Relaxed point defects in TaAgCu2S2Te2 (I-4m2)

Each is one defect in a periodic cell, named by the atoms that it adds and removes. Nearby atoms may have rearranged, and its site needn't be the most stable one. Unless it was free, the lattice is the bulk crystal's, which may come from another functional.

One interstitial H atom (Ag8Cu16HS16Ta8Te16, charge +1), relaxed in r2SCAN:
65
Lattice="-8.1849 -8.1849 0 8.1849 -8.1849 0 0 0 12.3786" pbc="T T T"
Ta -4.05 -12.295 -0.001
S -6.006 -8.185 1.154
S 6.27 -8.185 1.185
S -1.91 -8.187 1.254
S 1.948 -8.188 1.256
Te -1.845 -12.276 1.497
Te 1.929 -12.252 1.501
Te -1.846 -4.097 1.496
Te 1.929 -4.123 1.503
H -6.489 -8.178 2.439
Ag 0.013 -8.189 3.038
Ag -4.047 -12.285 3.147
Ag -4.048 -4.089 3.145
Ag 7.592 -8.184 3.247
Te 0.009 -14.15 4.72
Te 0.017 -10.394 4.685
Te 0.019 -5.984 4.685
Te 0.008 -2.221 4.717
S -4.075 -10.347 4.908
S 4.114 -10.344 4.92
S -4.073 -6.027 4.908
S 4.114 -6.03 4.922
Cu -2.098 -14.266 6.219
Ta -4.08 -12.277 6.181
Cu -6.049 -10.276 6.187
Cu -2.088 -10.292 6.178
Cu 2.122 -10.29 6.176
Ta -8.158 -8.186 6.218
Ta 0.021 -8.188 6.182
Cu -6.047 -6.097 6.188
Cu -2.087 -6.083 6.18
Cu 2.122 -6.085 6.18
Ta -4.078 -4.096 6.179
Cu -2.099 -2.104 6.217
S 2.174 -12.284 7.442
S 2.171 -4.089 7.443
S -2.159 -12.272 7.458
S -2.157 -4.1 7.455
Te -5.936 -8.187 7.691
Te -2.182 -8.189 7.677
Te 2.227 -8.188 7.676
Te 6.004 -8.186 7.715
Ag 4.088 -12.262 9.221
Ag 4.083 -4.108 9.222
Ag -8.142 -8.185 9.325
Ag 0.022 -8.188 9.322
Te -4.06 -10.092 10.871
Te 4.126 -10.065 10.875
Te -4.059 -6.28 10.867
Te 4.125 -6.307 10.874
S 0.053 -14.456 11.117
S 0.023 -10.119 11.098
S 0.025 -6.256 11.098
S 0.052 -1.916 11.118
Cu -1.941 -14.354 12.351
Cu 2.023 -14.318 12.364
Cu -1.959 -10.181 12.373
Cu 2.01 -10.165 12.36
Ta -8.139 -8.186 12.37
Ta 0.021 -8.187 12.365
Cu -1.959 -6.192 12.37
Cu 2.01 -6.21 12.362
Ta -4.049 -4.079 12.376
Cu 2.019 -2.059 12.365
Cu -1.941 -2.017 12.354

One interstitial H atom (Ag8Cu16HS16Ta8Te16, charge -1), loosely relaxed in r2SCAN:
65
Lattice="-8.1849 -8.1849 0 8.1849 -8.1849 0 0 0 12.3786" pbc="T T T"
Cu 1.968 -14.389 0.015
Cu 2.021 -10.23 0
Cu 6.124 -10.225 0.002
Ta -0.002 -8.202 0.003
Ta 8.152 -8.2 0.007
Cu 1.982 -6.21 0.025
Cu 6.187 -6.2 0.026
Ta 4.076 -4.096 0.009
Cu 1.958 -2.005 0.004
Ta -4.111 -4.251 0.13
H -4.12 -5.707 1.158
S -6.292 -8.204 1.271
S -1.931 -8.197 1.262
S 1.919 -8.201 1.273
S 6.227 -8.195 1.271
Te -1.907 -12.272 1.504
Te 1.784 -12.241 1.546
Te -1.829 -4.061 1.544
Te 1.871 -4.104 1.505
Ag -0.017 -8.194 3.048
Ag 8.141 -8.188 3.051
Ag 4.072 -12.248 3.167
Ag 4.073 -4.092 3.151
Te -0.01 -14.172 4.715
Te -0.013 -10.393 4.709
Te -0.02 -5.992 4.71
Te -0.016 -2.207 4.708
S -4.102 -10.354 4.936
S -4.104 -6.013 4.948
S 4.078 -6.027 4.932
S 4.085 -10.341 4.962
Cu 2.096 -14.27 6.214
Ta 4.078 -12.276 6.22
Cu -2.115 -10.292 6.207
Cu 2.088 -10.3 6.208
Ta -0.016 -8.191 6.205
Ta 8.166 -8.19 6.207
Cu -2.118 -6.081 6.216
Cu 2.088 -6.094 6.194
Cu 6.064 -6.087 6.203
Ta 4.075 -4.099 6.198
Cu -2.108 -2.113 6.222
Cu 2.091 -2.109 6.198
S -2.187 -12.283 7.469
S 2.148 -12.281 7.478
S -2.181 -4.096 7.483
S 2.145 -4.101 7.46
Te -6.006 -8.196 7.705
Te -2.22 -8.192 7.701
Te 2.189 -8.191 7.694
Te 5.959 -8.189 7.7
Ag 4.068 -12.263 9.324
Ag -0.014 -8.203 9.345
Ag 4.062 -4.105 9.251
Ag 8.159 -8.203 9.352
Te -4.106 -6.348 10.806
Te -4.115 -10.083 10.896
Te 4.069 -10.031 10.869
Te 4.085 -6.304 10.908
S -0.02 -14.452 11.123
S -0.004 -10.124 11.111
S 0.003 -6.268 11.12
S -0.03 -1.94 11.119
Cu -1.997 -10.177 12.37
Cu -1.987 -6.195 12.372

One interstitial H atom (Ag8Cu16HS16Ta8Te16, atomic moments summing to 0.7 μB), loosely relaxed in r2SCAN:
65
Lattice="-8.1849 -8.1849 0 8.1849 -8.1849 0 0 0 12.3786" pbc="T T T"
Cu -2.003 -10.189 0.005
Cu 1.999 -10.183 0.001
Ta -0.021 -8.195 0.014
Cu -6.187 -6.215 0.047
Cu -2.028 -6.21 0.019
Cu 1.975 -6.205 0.016
Cu 6.191 -6.204 0.018
Ta 4.076 -4.106 0.018
Cu 1.964 -2.007 0.01
Ta -0.015 -0.015 0.017
Ta -4.114 -4.203 0.081
H -4.112 -5.717 1.099
S -6.275 -8.212 1.29
S -1.951 -8.205 1.279
S 1.907 -8.191 1.279
S 6.238 -8.198 1.276
Te -1.908 -12.285 1.513
Te 1.82 -12.24 1.524
Te -1.858 -4.066 1.52
Te 1.873 -4.104 1.512
Ag -0.024 -8.194 3.059
Ag 8.154 -8.197 3.064
Ag 4.074 -12.256 3.157
Ag 4.074 -4.101 3.159
Te -0.013 -14.177 4.712
Te -0.013 -10.398 4.713
Te -0.016 -5.991 4.71
Te -0.014 -2.215 4.715
S -4.103 -10.357 4.937
S 4.083 -10.346 4.947
S -4.104 -6.021 4.931
S 4.08 -6.032 4.934
Ta 4.077 -12.281 6.205
Cu -2.116 -10.297 6.209
Cu 2.091 -10.297 6.207
Cu 6.071 -10.295 6.218
Ta -0.017 -8.193 6.207
Ta 8.169 -8.193 6.209
Cu -6.089 -6.09 6.204
Cu -2.12 -6.086 6.207
Cu 2.091 -6.094 6.199
Cu 6.065 -6.09 6.205
Ta 4.076 -4.103 6.201
Cu 2.093 -2.115 6.203
S -2.185 -12.287 7.472
S 2.147 -12.285 7.47
S -2.186 -4.098 7.477
S 2.147 -4.104 7.467
Te -5.997 -8.195 7.701
Te -2.223 -8.192 7.699
Te 2.185 -8.193 7.704
Te 5.964 -8.19 7.706
Ag 4.063 -12.232 9.276
Ag -0.021 -8.189 9.348
Ag 4.064 -4.111 9.253
Ag 8.167 -8.191 9.351
Te -4.115 -6.313 10.804
Te -4.113 -10.088 10.9
Te 4.073 -10.045 10.893
Te 4.084 -6.317 10.904
S 0 -14.451 11.137
S -0.013 -10.119 11.119
S -0.021 -6.262 11.133
S -0.023 -1.938 11.122
Cu 6.145 -10.196 12.377
